Relaxed point defects in Cu2BeSiTe4 (I-4)

Each is one defect in a periodic cell, named by the atoms that it adds and removes. Nearby atoms may have rearranged, and its site needn't be the most stable one. Unless it was free, the lattice is the bulk crystal's, which may come from another functional.

One Te vacancy (Be6Cu12Si6Te23, charge -2), loosely relaxed in r2SCAN+rVV10:
47
Lattice="2.932 -8.796 -5.7439 2.932 8.796 -5.7439 8.796 -2.932 5.7439" pbc="T T T"
Cu 5.867 -3.009 -8.596
Be 8.819 -0.099 -8.526
Cu 5.651 3.092 -8.35
Te 7.339 -1.425 -7.268
Te 4.406 -4.496 -7.186
Te 4.348 1.33 -7.228
Cu 2.97 -2.945 -5.755
Cu 8.871 -2.893 -5.799
Cu 2.971 2.941 -5.761
Si 5.899 -0.009 -5.708
Cu 8.816 2.934 -5.625
Si 5.609 -6.168 -5.484
Te 7.268 -4.349 -4.464
Te 10.375 -1.502 -4.275
Te 4.491 4.368 -4.274
Te 13.109 -4.432 -4.188
Te 4.473 -1.523 -4.248
Te 7.31 1.5 -4.203
Cu 8.745 -5.811 -3.001
Be 5.96 -3.008 -2.962
Be 11.658 -2.986 -2.872
Cu 3.012 0.044 -2.875
Cu 8.854 -0.033 -2.856
Be 5.854 2.922 -2.84
Te 6.922 -7.118 -1.798
Te 4.579 -4.464 -1.559
Te 10.404 -10.176 -1.451
Te 10.265 -4.416 -1.488
Te 7.297 -1.537 -1.495
Te 10.346 1.542 -1.504
Te 7.358 4.37 -1.535
Te 1.467 -1.401 -1.433
Te 4.437 1.573 -1.441
Cu 11.427 5.612 -0.169
Si 8.725 -8.627 -0.143
Si 3.006 -2.945 -0.077
Si 8.821 -2.931 -0.016
Cu 5.88 0.017 -0.028
Si 8.786 2.901 -0.01
Te 10.263 -7.238 1.534
Te 7.411 -4.404 1.501
Te 4.339 -1.369 1.484
Te 10.259 -1.418 1.468
Te 7.379 1.41 1.499
Be 8.878 -5.786 2.892
Cu 5.932 -2.837 2.867
Be 8.866 0.015 2.889

One Te vacancy (Be6Cu12Si6Te23, charge -1, atomic moments summing to 0.6 μB), relaxed in r2SCAN+rVV10:
47
Lattice="2.932 -8.796 -5.7439 2.932 8.796 -5.7439 8.796 -2.932 5.7439" pbc="T T T"
Cu 5.861 -2.984 -8.609
Be 8.889 -0.147 -8.47
Cu 5.642 3.134 -8.35
Te 7.344 -1.434 -7.253
Te 4.427 -4.5 -7.195
Te 4.353 1.353 -7.244
Cu 3.007 -2.927 -5.8
Cu 8.808 -2.95 -5.768
Cu 2.96 2.932 -5.765
Si 5.894 0.001 -5.724
Cu 8.815 2.925 -5.723
Si 5.579 -6.19 -5.479
Te 7.219 -4.399 -4.383
Te 4.471 -1.503 -4.26
Te 10.317 -1.519 -4.27
Te 4.464 4.36 -4.262
Te 13.133 -4.397 -4.218
Te 7.299 1.52 -4.24
Cu 8.747 -5.82 -2.954
Be 5.933 -2.968 -2.944
Be 11.679 -2.971 -2.888
Cu 8.822 -0.003 -2.871
Cu 3.02 0.062 -2.883
Be 5.852 2.923 -2.84
Te 7.179 -7.318 -1.607
Te 10.347 -10.163 -1.514
Te 4.517 -4.366 -1.507
Te 10.285 -4.392 -1.501
Te 7.297 -1.517 -1.5
Te 1.49 -1.439 -1.482
Te 10.343 1.536 -1.516
Te 7.334 4.372 -1.523
Te 4.426 1.583 -1.429
Cu 11.447 5.636 -0.231
Si 8.794 -8.727 -0.018
Si 2.956 -2.94 -0.02
Si 8.824 -2.919 -0.027
Cu 5.894 0.039 -0.037
Si 8.801 2.918 -0.021
Te 10.285 -7.21 1.496
Te 7.399 -4.413 1.471
Te 4.342 -1.37 1.451
Te 10.244 -1.412 1.481
Te 7.382 1.442 1.489
Cu 5.89 -2.877 2.836
Be 8.85 -5.8 2.87
Be 8.86 0.057 2.873

One Cu vacancy (Be6Cu11Si6Te24, charge -1), relaxed in r2SCAN+rVV10:
47
Lattice="2.932 -8.796 -5.7439 2.932 8.796 -5.7439 8.796 -2.932 5.7439" pbc="T T T"
Cu 5.868 -2.941 -8.621
Te 4.465 1.445 -7.309
Te 4.373 -4.459 -7.219
Te 7.374 -1.429 -7.228
Si 5.827 -0.01 -5.769
Cu 2.983 2.888 -5.793
Cu 2.973 -8.731 -5.671
Si 5.865 -5.906 -5.724
Cu 2.906 -2.987 -5.695
Cu 8.808 -2.941 -5.743
Te 7.289 -4.365 -4.262
Te 10.314 -1.51 -4.256
Te 7.272 1.498 -4.277
Te 4.452 4.362 -4.274
Te 4.409 -7.241 -4.161
Te 13.145 -4.353 -4.249
Te 4.448 -1.522 -4.249
Be 5.821 -8.771 -2.904
Cu 8.798 -5.867 -2.867
Cu 2.932 -0.009 -2.873
Cu 8.792 0.004 -2.884
Be 5.867 2.928 -2.89
Be 5.842 -2.978 -2.846
Be 11.747 -2.914 -2.832
Te 4.317 -4.385 -1.576
Te 10.304 -10.206 -1.472
Te 7.271 -7.371 -1.488
Te 10.316 -4.367 -1.468
Te 1.4 -1.48 -1.463
Te 7.291 -1.531 -1.496
Te 4.452 1.505 -1.494
Te 10.309 1.512 -1.495
Te 7.304 4.351 -1.501
Cu 5.805 -5.818 -0.052
Si 8.798 -8.757 0.018
Si 2.952 -2.931 -0.039
Si 8.797 -2.941 -0.006
Cu 5.876 -0.014 0.003
Si 8.808 2.931 -0.006
Te 7.36 -4.438 1.471
Te 4.329 -1.411 1.485
Te 10.229 -1.429 1.47
Te 7.387 1.426 1.489
Te 10.237 -7.38 1.565
Be 8.816 -5.868 2.837
Cu 5.868 -2.905 2.855
Be 8.81 -0.009 2.874

One Be vacancy (Be5Cu12Si6Te24, charge -2), loosely relaxed in r2SCAN+rVV10:
47
Lattice="2.932 -8.796 -5.7439 2.932 8.796 -5.7439 8.796 -2.932 5.7439" pbc="T T T"
Cu 5.896 -2.998 -8.675
Be 8.783 -0.03 -8.623
Cu 5.834 2.945 -8.567
Te 4.361 -4.46 -7.228
Te 7.398 -1.494 -7.249
Te 4.369 1.39 -7.179
Si 5.857 -5.949 -5.768
Cu 8.874 -3 -5.76
Si 11.717 -0.003 -5.751
Cu 2.942 -2.941 -5.742
Cu 14.655 -2.931 -5.74
Si 5.968 -0.023 -5.738
Cu 8.734 2.877 -5.711
Cu 2.994 2.994 -5.682
Si 5.78 5.878 -5.741
Te 7.252 -4.378 -4.278
Te 4.455 -1.492 -4.27
Te 4.404 -7.365 -4.212
Te 13.176 -4.373 -4.23
Te 10.323 -1.516 -4.248
Te 7.198 1.497 -4.208
Te 4.575 4.344 -4.214
Cu 8.79 -5.859 -2.887
Be 5.85 -2.942 -2.885
Be 11.764 -2.936 -2.866
Cu 8.802 0.029 -2.909
Be 11.701 2.949 -2.876
Cu 2.98 0.043 -2.842
Cu 8.75 5.869 -2.83
Te 10.299 -10.204 -1.497
Te 7.273 -7.375 -1.488
Te 4.417 -4.322 -1.469
Te 10.299 -4.347 -1.488
Te 1.415 -1.469 -1.532
Te 7.283 -1.497 -1.501
Te 10.327 1.512 -1.468
Te 4.456 1.627 -1.543
Te 7.287 4.25 -1.537
Si 8.777 -2.921 -0.007
Cu 5.804 0.058 -0.05
Si 8.802 2.993 -0.032
Te 10.2 -7.287 1.493
Te 7.338 -4.423 1.478
Te 4.342 -1.412 1.453
Te 10.222 -1.423 1.48
Te 7.384 1.446 1.46
Be 8.794 0.017 2.851

One Be vacancy (Be5Cu12Si6Te24, charge -1, atomic moments summing to 0.7 μB), loosely relaxed in r2SCAN+rVV10:
47
Lattice="2.932 -8.796 -5.7439 2.932 8.796 -5.7439 8.796 -2.932 5.7439" pbc="T T T"
Cu 5.897 -3 -8.658
Be 8.785 -0.024 -8.614
Cu 5.841 2.943 -8.58
Te 4.367 -4.462 -7.223
Te 7.399 -1.483 -7.246
Te 4.369 1.397 -7.197
Si 5.865 -5.952 -5.757
Cu 8.865 -3.003 -5.767
Cu 2.943 -2.94 -5.741
Si 5.951 -0.014 -5.734
Si 11.718 0.002 -5.745
Cu 8.747 2.883 -5.723
Cu 2.961 2.966 -5.714
Si 5.804 5.87 -5.743
Te 7.258 -4.377 -4.277
Te 4.451 -1.486 -4.269
Te 10.313 -1.52 -4.257
Te 4.533 4.324 -4.25
Te 4.409 -7.371 -4.217
Te 13.189 -4.366 -4.229
Te 7.217 1.526 -4.214
Cu 8.788 -5.864 -2.889
Be 5.856 -2.935 -2.884
Be 11.754 -2.941 -2.853
Cu 8.804 0.028 -2.897
Be 11.709 2.952 -2.868
Cu 2.979 0.045 -2.827
Cu 8.748 5.863 -2.831
Te 4.465 1.635 -1.55
Te 10.291 -10.208 -1.496
Te 7.28 -7.374 -1.491
Te 10.298 -4.358 -1.49
Te 4.43 -4.332 -1.482
Te 1.417 -1.469 -1.522
Te 7.281 -1.491 -1.5
Te 10.313 1.525 -1.475
Te 7.288 4.249 -1.538
Cu 5.8 0.056 -0.052
Cu 11.722 -11.72 -0.003
Si 8.782 -2.925 -0.004
Si 8.796 2.996 -0.009
Te 10.206 -7.284 1.494
Te 7.341 -4.42 1.48
Te 4.348 -1.412 1.459
Te 10.219 -1.427 1.49
Te 7.381 1.438 1.462
Be 8.79 0.015 2.87

One Si vacancy (Be6Cu12Si5Te24, charge -4), loosely relaxed in r2SCAN+rVV10:
47
Lattice="2.932 -8.796 -5.7439 2.932 8.796 -5.7439 8.796 -2.932 5.7439" pbc="T T T"
Cu 5.847 -0.012 -11.433
Cu 5.978 -2.889 -8.615
Be 8.788 -0.147 -8.596
Cu 5.752 2.884 -8.574
Te 4.391 -4.414 -7.244
Te 7.337 -1.318 -7.201
Te 4.376 1.311 -7.17
Si 5.866 -5.896 -5.759
Cu 8.729 -2.877 -5.801
Cu 2.983 2.872 -5.787
Si 5.879 5.819 -5.76
Cu 2.995 -2.886 -5.675
Si 11.685 0.01 -5.727
Cu 8.751 2.848 -5.645
Te 7.251 -4.351 -4.269
Te 4.553 -1.454 -4.308
Te 10.233 -1.471 -4.272
Te 7.153 1.424 -4.319
Te 4.473 4.337 -4.269
Te 4.455 -7.369 -4.213
Te 13.111 -4.348 -4.188
Cu 8.79 -5.837 -2.875
Be 5.714 -2.935 -2.913
Cu 2.964 -0.091 -2.91
Cu 8.747 0.109 -2.898
Be 5.994 2.905 -2.932
Be 11.737 2.911 -2.864
Cu 8.805 5.853 -2.869
Be 11.711 -2.766 -2.84
Te 10.309 -10.203 -1.475
Te 7.283 -7.387 -1.511
Te 4.432 -4.429 -1.468
Te 10.32 -4.333 -1.485
Te 1.414 -1.514 -1.456
Te 7.3 -1.542 -1.538
Te 4.446 1.514 -1.54
Te 10.322 1.503 -1.456
Te 7.272 4.382 -1.454
Cu 5.902 0.007 -0.052
Si 8.787 -2.937 -0.006
Si 8.827 2.977 -0.028
Te 4.399 -1.437 1.428
Te 10.221 -7.279 1.456
Te 7.376 -4.469 1.491
Te 10.218 -1.437 1.5
Te 7.393 1.449 1.471
Be 8.823 0.013 2.871

One Si vacancy (Be6Cu12Si5Te24, charge -3, atomic moments summing to 0.7 μB), loosely relaxed in r2SCAN+rVV10:
47
Lattice="2.932 -8.796 -5.7439 2.932 8.796 -5.7439 8.796 -2.932 5.7439" pbc="T T T"
Cu 5.85 -0.017 -11.444
Cu 5.954 -2.91 -8.611
Be 8.771 -0.101 -8.605
Cu 5.769 2.912 -8.602
Te 4.378 -4.426 -7.233
Te 7.313 -1.33 -7.225
Te 4.416 1.331 -7.205
Si 5.883 -5.891 -5.768
Cu 8.73 -2.863 -5.788
Cu 3.002 2.871 -5.771
Si 5.874 5.827 -5.757
Cu 2.994 -2.887 -5.67
Si 11.693 0.007 -5.732
Cu 8.751 2.853 -5.65
Te 7.255 -4.342 -4.266
Te 10.246 -1.467 -4.253
Te 4.557 -1.442 -4.329
Te 7.158 1.436 -4.322
Te 4.479 4.334 -4.252
Te 4.449 -7.354 -4.239
Te 13.121 -4.365 -4.205
Cu 8.788 -5.838 -2.878
Be 5.705 -2.927 -2.914
Cu 2.97 -0.092 -2.913
Cu 8.73 0.097 -2.892
Be 5.998 2.907 -2.909
Be 11.732 2.914 -2.856
Be 11.728 -2.817 -2.834
Te 10.311 -10.209 -1.475
Te 7.279 -7.38 -1.503
Te 4.434 -4.417 -1.464
Te 10.319 -4.345 -1.479
Te 1.419 -1.514 -1.463
Te 7.287 -1.546 -1.531
Te 4.453 1.507 -1.537
Te 10.318 1.485 -1.462
Te 7.279 4.394 -1.451
Si 8.787 -2.936 -0.004
Cu 5.888 -0.008 -0.036
Si 8.815 2.958 -0.015
Te 10.213 -7.268 1.455
Te 7.375 -4.467 1.488
Te 4.378 -1.438 1.452
Te 10.226 -1.441 1.498
Te 7.385 1.44 1.475
Cu 5.877 -2.941 2.871
Be 8.821 0.007 2.874

One interstitial Te atom (Be6Cu12Si6Te25, charge -2), loosely relaxed in r2SCAN+rVV10:
49
Lattice="2.932 -8.796 -5.7439 2.932 8.796 -5.7439 8.796 -2.932 5.7439" pbc="T T T"
Cu 5.93 -0.171 -11.229
Be 8.77 -0.14 -8.532
Cu 5.821 2.865 -8.528
Cu 5.971 -3.054 -8.366
Te 4.271 1.381 -7.172
Te 4.365 -4.553 -7.128
Te 7.416 -1.523 -6.98
Cu 2.931 -2.976 -5.729
Si 11.693 -0.078 -5.682
Si 5.793 -0.029 -5.721
Si 5.707 5.859 -5.719
Si 5.825 -5.965 -5.621
Cu 8.98 -3.247 -5.556
Cu 8.632 2.888 -5.635
Te 4.151 4.328 -4.394
Te 10.306 -1.575 -4.171
Te 4.386 -1.543 -4.207
Te 7.107 1.502 -4.152
Te 4.443 -7.442 -4.077
Te 7.18 -4.455 -4.086
Te 13.259 -4.495 -3.952
Be 5.63 3.07 -2.988
Cu 8.715 -0.02 -2.905
Be 11.76 2.76 -2.929
Be 5.765 -2.97 -2.796
Be 11.747 -3.009 -2.842
Cu 2.881 -0.053 -2.816
Cu 8.678 -6.033 -2.657
Te 6.838 4.991 -2.218
Cu 9.351 5.252 -2.207
Te 10.312 1.424 -1.553
Te 10.274 -4.432 -1.478
Te 1.324 -1.566 -1.505
Te 7.275 -1.568 -1.472
Te 4.368 1.514 -1.491
Te 4.34 -4.369 -1.403
Te 7.125 -7.483 -1.301
Te 10.396 -10.332 -1.21
Si 9.526 3.695 -0.579
Si 8.759 -3.022 0.006
Cu 11.54 -0.132 -0.041
Cu 5.866 -0.016 -0.049
Te 7.175 3.141 -0.021
Te 4.235 -1.369 1.333
Te 10.265 -7.387 1.475
Te 7.389 -4.559 1.473
Te 10.155 -1.527 1.528
Te 7.192 1.007 1.919
Be 8.822 -0.197 3.066

One interstitial Te atom (Be6Cu12Si6Te25, charge -1, atomic moments summing to 0.7 μB), loosely relaxed in r2SCAN+rVV10:
49
Lattice="2.932 -8.796 -5.7439 2.932 8.796 -5.7439 8.796 -2.932 5.7439" pbc="T T T"
Cu 5.903 -0.164 -11.323
Be 8.736 -0.105 -8.536
Cu 5.826 2.849 -8.542
Cu 6 -3.1 -8.382
Te 4.285 1.365 -7.184
Te 4.371 -4.545 -7.133
Te 7.363 -1.474 -7.024
Cu 8.857 -3.096 -5.66
Cu 2.935 -2.976 -5.721
Si 11.676 -0.057 -5.681
Si 5.776 -0.03 -5.692
Si 5.697 5.825 -5.731
Si 5.83 -5.952 -5.624
Cu 8.64 2.883 -5.645
Te 4.167 4.286 -4.403
Te 10.301 -1.582 -4.183
Te 4.374 -1.538 -4.192
Te 7.14 1.475 -4.159
Te 4.427 -7.443 -4.131
Te 7.163 -4.42 -4.104
Te 13.337 -4.468 -3.928
Be 5.636 3.006 -3.009
Be 11.754 -3.022 -2.852
Cu 8.714 -0.059 -2.877
Be 11.758 2.755 -2.934
Be 5.755 -2.963 -2.779
Cu 2.897 -0.02 -2.798
Cu 8.679 -5.998 -2.696
Te 6.897 4.867 -2.197
Cu 9.398 5.223 -2.19
Te 10.281 -4.432 -1.477
Te 1.344 -1.576 -1.521
Te 10.286 1.443 -1.546
Te 4.411 1.51 -1.451
Te 4.338 -4.387 -1.409
Te 7.252 -1.565 -1.437
Te 10.354 -10.285 -1.272
Te 7.131 -7.464 -1.33
Si 9.588 3.707 -0.524
Cu 11.536 -0.141 -0.072
Si 8.766 -3.025 0.011
Cu 5.792 -0.083 0.023
Te 7.233 3.298 0.2
Te 4.193 -1.461 1.431
Te 10.266 -7.392 1.476
Te 7.399 -4.572 1.466
Te 10.166 -1.523 1.522
Te 7.163 0.984 1.889
Be 8.847 -0.169 3.034

One interstitial Be atom (Be7Cu12Si6Te24, charge +2), loosely relaxed in r2SCAN+rVV10:
49
Lattice="2.932 -8.796 -5.7439 2.932 8.796 -5.7439 8.796 -2.932 5.7439" pbc="T T T"
Cu 5.866 -2.906 -8.639
Be 8.716 0.052 -8.565
Cu 5.809 2.939 -8.639
Te 4.413 -4.439 -7.222
Te 7.351 -1.422 -7.219
Te 4.346 1.426 -7.225
Cu 8.808 -2.925 -5.757
Si 5.844 5.786 -5.81
Si 5.883 -5.876 -5.718
Cu 2.967 -2.946 -5.73
Si 5.852 0.006 -5.745
Si 11.645 0.035 -5.718
Cu 2.93 2.926 -5.731
Cu 8.76 2.94 -5.749
Cu 2.964 8.735 -5.734
Te 4.402 -7.353 -4.265
Te 13.137 -4.354 -4.262
Te 7.288 -4.334 -4.255
Te 7.277 1.506 -4.258
Te 4.435 -1.48 -4.244
Te 10.282 -1.512 -4.239
Te 4.436 4.361 -4.246
Be 5.84 -2.92 -2.879
Be 11.735 -2.916 -2.881
Cu 8.786 0.018 -2.874
Be 5.877 2.931 -2.884
Be 11.729 2.933 -2.862
Cu 8.749 -5.812 -2.817
Cu 2.948 0.035 -2.847
Te 7.257 -7.353 -1.489
Te 4.434 -4.382 -1.535
Te 10.356 -4.371 -1.497
Te 1.444 -1.516 -1.506
Te 10.32 1.497 -1.501
Te 7.308 4.378 -1.517
Te 10.311 -10.19 -1.448
Te 7.311 -1.512 -1.45
Te 4.486 1.5 -1.446
Si 8.842 2.954 -0.065
Si 8.849 -2.967 -0.033
Cu 5.903 0 0.118
Te 10.19 -7.273 1.461
Te 7.376 -4.434 1.451
Te 4.244 -1.421 1.499
Te 10.191 -1.426 1.496
Te 7.391 1.51 1.556
Be 6.911 -1.253 1.663
Cu 5.896 -2.889 2.822
Be 8.825 0.045 2.911

One interstitial Be atom (Be7Cu12Si6Te24, charge +1, atomic moments summing to 0.5 μB), loosely relaxed in r2SCAN+rVV10:
49
Lattice="2.932 -8.796 -5.7439 2.932 8.796 -5.7439 8.796 -2.932 5.7439" pbc="T T T"
Cu 5.851 -2.902 -8.64
Be 8.727 0.061 -8.558
Te 4.366 1.429 -7.253
Te 4.366 -4.441 -7.247
Te 7.351 -1.421 -7.219
Cu 2.969 2.944 -5.761
Si 5.851 5.806 -5.809
Si 5.865 -5.844 -5.745
Cu 2.946 -2.945 -5.742
Cu 8.792 -2.915 -5.735
Si 5.848 0.007 -5.746
Si 11.673 -0.011 -5.697
Cu 8.783 2.911 -5.731
Te 4.42 -7.348 -4.28
Te 13.141 -4.323 -4.273
Te 4.454 -1.512 -4.256
Te 4.441 4.376 -4.253
Te 7.292 -4.347 -4.247
Te 10.252 -1.502 -4.2
Te 7.267 1.506 -4.246
Cu 2.924 -5.842 -2.892
Be 5.871 -2.927 -2.877
Be 11.704 -2.934 -2.858
Cu 2.999 0.005 -2.851
Be 5.862 2.937 -2.881
Be 11.738 2.921 -2.869
Cu 8.776 -5.82 -2.82
Cu 8.771 0.035 -2.836
Te 10.288 -10.195 -1.515
Te 7.284 -7.372 -1.475
Te 4.465 -4.374 -1.51
Te 1.451 -1.513 -1.519
Te 10.314 1.522 -1.486
Te 7.271 4.372 -1.492
Te 10.306 -4.337 -1.448
Te 7.292 -1.495 -1.446
Te 4.473 1.52 -1.446
Cu 0.026 -0.021 -0.033
Si 8.824 2.97 -0.041
Si 8.797 -2.881 0.069
Cu 5.881 0.019 0.106
Te 10.199 -7.286 1.476
Te 7.372 -4.464 1.485
Te 4.248 -1.408 1.502
Te 10.309 -1.415 1.498
Te 7.402 1.502 1.529
Be 6.89 -1.338 1.604
Cu 5.834 -2.94 2.822
Be 8.834 -0.028 2.803

One interstitial Si atom (Be6Cu12Si7Te24, charge +2), relaxed in r2SCAN+rVV10:
49
Lattice="2.932 -8.796 -5.7439 2.932 8.796 -5.7439 8.796 -2.932 5.7439" pbc="T T T"
Cu 5.816 -2.954 -8.649
Be 8.765 -0.037 -8.649
Cu 5.851 2.923 -8.622
Te 7.346 -1.457 -7.251
Te 4.354 1.414 -7.231
Te 4.285 -4.453 -7.122
Cu 8.816 -2.965 -5.786
Si 5.852 -0.023 -5.753
Si 5.893 -5.898 -5.713
Cu 2.927 2.902 -5.717
Te 4.43 -7.372 -4.254
Te 7.268 -4.328 -4.282
Te 13.129 -4.271 -4.279
Te 4.422 -1.505 -4.269
Te 10.309 -1.535 -4.295
Te 7.287 1.492 -4.283
Te 4.562 4.339 -4.261
Cu 8.69 -5.851 -2.863
Be 5.839 -2.932 -2.9
Cu 2.945 -0.024 -2.859
Cu 8.796 -0.042 -2.939
Be 11.681 -2.909 -2.847
Be 5.925 2.85 -2.807
Te 10.319 1.479 -1.61
Te 10.279 -10.24 -1.515
Te 7.239 -7.414 -1.507
Te 4.431 -4.363 -1.524
Te 10.257 -4.369 -1.528
Te 1.384 -1.508 -1.525
Te 7.258 -1.493 -1.528
Te 4.424 1.491 -1.489
Te 7.332 4.325 -1.494
Si 8.719 -2.971 -0.091
Si 2.953 -2.888 -0.095
Si 8.772 -8.816 -0.042
Cu 5.849 -5.869 -0.031
Cu 11.644 -5.806 0.036
Cu 0.015 0.029 -0.025
Cu 5.835 -0.04 -0.001
Si 8.814 2.859 0.027
Si 10.486 1.413 1.437
Te 10.208 -7.335 1.453
Te 7.353 -4.445 1.453
Te 4.325 -1.453 1.478
Te 10.158 -1.528 1.493
Te 7.249 1.443 1.5
Be 8.825 -5.858 2.774
Cu 5.857 -2.943 2.837
Be 8.731 0.009 2.858

One interstitial Si atom (Be6Cu12Si7Te24, charge +1, atomic moments summing to 0.6 μB), relaxed in r2SCAN+rVV10:
49
Lattice="2.932 -8.796 -5.7439 2.932 8.796 -5.7439 8.796 -2.932 5.7439" pbc="T T T"
Cu 5.799 -2.923 -8.691
Be 8.783 -0.036 -8.641
Cu 5.861 2.922 -8.622
Te 7.35 -1.461 -7.255
Te 4.36 1.443 -7.205
Te 4.283 -4.444 -7.143
Cu 8.821 -2.974 -5.8
Si 5.847 -0.03 -5.756
Si 5.879 -5.874 -5.722
Cu 8.746 2.903 -5.742
Te 4.451 -7.367 -4.253
Te 7.273 -4.327 -4.283
Te 4.405 -1.495 -4.265
Te 10.308 -1.535 -4.31
Te 7.262 1.468 -4.259
Te 13.148 -4.172 -4.249
Te 4.592 4.356 -4.241
Cu 8.692 -5.859 -2.862
Be 5.832 -2.935 -2.91
Cu 8.773 -0.079 -2.941
Cu 2.901 0.004 -2.887
Cu 8.775 5.824 -2.854
Be 11.698 -2.867 -2.837
Be 5.936 2.868 -2.787
Te 10.326 1.456 -1.665
Te 10.294 -10.234 -1.522
Te 7.231 -7.404 -1.485
Te 4.443 -4.364 -1.515
Te 10.268 -4.369 -1.549
Te 1.402 -1.523 -1.512
Te 7.256 -1.53 -1.52
Te 4.397 1.503 -1.507
Te 7.361 4.271 -1.434
Si 8.706 -3.03 -0.069
Si 2.978 -2.892 -0.061
Si 8.784 -8.815 -0.042
Cu 11.652 -5.798 0.015
Cu 5.797 -0.052 -0.047
Cu 11.716 0.033 0.003
Cu 0.039 0.051 -0.039
Si 8.894 2.811 0.125
Te 10.23 -7.33 1.442
Te 10.129 -1.527 1.43
Si 10.458 1.458 1.38
Te 7.327 -4.485 1.482
Te 4.358 -1.451 1.495
Te 7.19 1.408 1.481
Be 8.835 -5.883 2.784
Be 8.715 0.018 2.81

Te in place of one Cu atom (Be6Cu11Si6Te25, charge +3), loosely relaxed in r2SCAN+rVV10:
48
Lattice="2.932 -8.796 -5.7439 2.932 8.796 -5.7439 8.796 -2.932 5.7439" pbc="T T T"
Cu 5.928 -2.979 -8.568
Be 8.836 -0.045 -8.563
Cu 5.821 2.969 -8.551
Te 4.345 -4.443 -7.21
Te 7.38 -1.416 -7.231
Te 4.352 1.412 -7.224
Si 5.959 -5.795 -5.818
Cu 8.805 -2.927 -5.753
Si 5.877 0.006 -5.754
Cu 2.938 -2.903 -5.745
Si 11.618 0.064 -5.696
Cu 2.928 2.904 -5.729
Cu 8.79 2.926 -5.693
Si 5.93 5.764 -5.688
Te 4.468 -1.503 -4.28
Te 7.286 1.494 -4.256
Te 4.43 4.325 -4.254
Te 7.303 -4.331 -4.241
Te 10.278 -1.517 -4.243
Te 4.603 -7.163 -4.087
Te 12.92 -4.606 -4.026
Cu 8.794 -5.826 -2.875
Be 5.877 -2.903 -2.869
Cu 8.795 0.006 -2.876
Cu 2.998 0.061 -2.937
Be 5.869 2.914 -2.899
Be 11.711 2.874 -2.931
Cu 8.728 5.821 -2.922
Be 11.653 -2.888 -2.799
Te 10.035 -9.978 -1.703
Te 1.717 -1.728 -1.695
Te 7.267 -7.311 -1.501
Te 4.487 -4.37 -1.488
Te 7.292 -1.493 -1.484
Te 4.478 1.502 -1.491
Te 10.34 1.48 -1.505
Te 7.255 4.353 -1.505
Te 10.265 -4.346 -1.446
Si 8.745 2.86 -0.112
Si 8.768 -2.913 0.014
Cu 5.869 -0.017 0.001
Te 11.686 5.829 -0.006
Te 10.232 -7.31 1.448
Te 7.383 -4.432 1.508
Te 4.334 -1.417 1.465
Te 10.201 -1.422 1.502
Te 7.343 1.455 1.476
Be 8.836 0.07 2.801

Te in place of one Cu atom (Be6Cu11Si6Te25, charge +1), loosely relaxed in r2SCAN+rVV10:
48
Lattice="2.932 -8.796 -5.7439 2.932 8.796 -5.7439 8.796 -2.932 5.7439" pbc="T T T"
Cu 5.943 -3.024 -8.606
Be 8.889 -0.057 -8.562
Cu 5.84 3.005 -8.487
Te 7.383 -1.435 -7.263
Te 4.367 -4.477 -7.212
Te 4.366 1.371 -7.245
Si 5.992 -5.821 -5.788
Cu 8.824 -2.915 -5.769
Si 5.875 -0.034 -5.751
Cu 2.95 2.891 -5.762
Cu 2.955 -2.938 -5.74
Cu 8.782 2.938 -5.688
Te 14.162 -2.347 -5.368
Te 7.357 -4.317 -4.259
Te 4.456 -1.515 -4.254
Te 10.329 -1.523 -4.279
Te 7.291 1.465 -4.262
Te 4.471 4.319 -4.306
Te 12.959 -4.62 -4.087
Te 4.734 -7.116 -3.999
Cu 8.681 5.75 -3.03
Cu 8.782 -5.885 -2.86
Be 5.885 -2.937 -2.883
Cu 2.938 -0.03 -2.867
Cu 8.817 -0.027 -2.903
Be 5.868 2.893 -2.925
Be 11.652 -2.952 -2.82
Te 9.992 -9.984 -1.87
Te 1.479 -1.587 -1.505
Te 7.312 -1.516 -1.501
Te 4.467 1.484 -1.522
Te 10.339 1.465 -1.533
Te 7.259 4.337 -1.526
Te 7.257 -7.326 -1.424
Te 10.264 -4.377 -1.445
Te 4.514 -4.346 -1.442
Si 2.932 -2.967 -0.068
Si 8.761 2.852 -0.127
Si 8.798 -8.751 0.017
Si 8.776 -2.939 0.012
Cu 5.879 -0.022 -0.021
Te 4.309 -1.433 1.413
Te 10.263 -7.294 1.502
Te 7.411 -4.473 1.507
Te 10.242 -1.456 1.476
Te 7.365 1.434 1.456
Be 8.876 0.043 2.759
Be 8.847 -5.886 2.866

Te in place of one Be atom (Be5Cu12Si6Te25, charge +2), loosely relaxed in r2SCAN+rVV10:
48
Lattice="2.932 -8.796 -5.7439 2.932 8.796 -5.7439 8.796 -2.932 5.7439" pbc="T T T"
Cu 5.87 0.01 -11.455
Cu 5.844 -2.912 -8.569
Be 8.787 0.001 -8.617
Cu 5.799 2.958 -8.559
Te 7.421 -1.484 -7.262
Te 4.377 -4.451 -7.214
Te 4.348 1.395 -7.22
Si 5.853 -0.091 -5.828
Cu 2.952 -2.938 -5.73
Si 5.775 -5.868 -5.639
Cu 8.764 -2.892 -5.643
Te 7.581 1.296 -4.561
Te 4.146 4.59 -4.582
Te 4.366 -7.364 -4.158
Te 7.271 -4.371 -4.231
Te 13.174 -4.334 -4.209
Te 4.456 -1.497 -4.248
Te 10.361 -1.511 -4.219
Cu 2.881 0.002 -2.951
Cu 8.82 -5.838 -2.885
Be 5.859 -2.932 -2.88
Cu 8.791 -0.081 -2.865
Te 5.862 2.898 -2.898
Be 11.728 -2.961 -2.839
Te 10.232 1.536 -1.576
Te 10.358 -10.186 -1.465
Te 7.346 -7.4 -1.543
Te 10.311 -4.367 -1.471
Te 4.423 -4.335 -1.508
Te 1.366 -1.46 -1.547
Te 7.275 -1.526 -1.485
Te 4.194 1.208 -1.175
Te 7.523 4.604 -1.235
Cu 5.973 -5.797 -0.129
Si 2.929 -2.85 -0.108
Cu 11.605 -0.039 -0.13
Si 8.818 -8.791 0.003
Si 8.812 -2.926 -0.019
Cu 5.931 -0.111 0.123
Si 8.878 2.906 0.079
Te 10.22 -7.281 1.49
Te 7.386 -4.421 1.463
Te 4.313 -1.489 1.545
Te 10.196 -1.391 1.467
Te 7.388 1.44 1.51
Be 8.784 -5.861 2.825
Cu 5.968 -2.88 2.859
Be 8.811 0.022 2.877
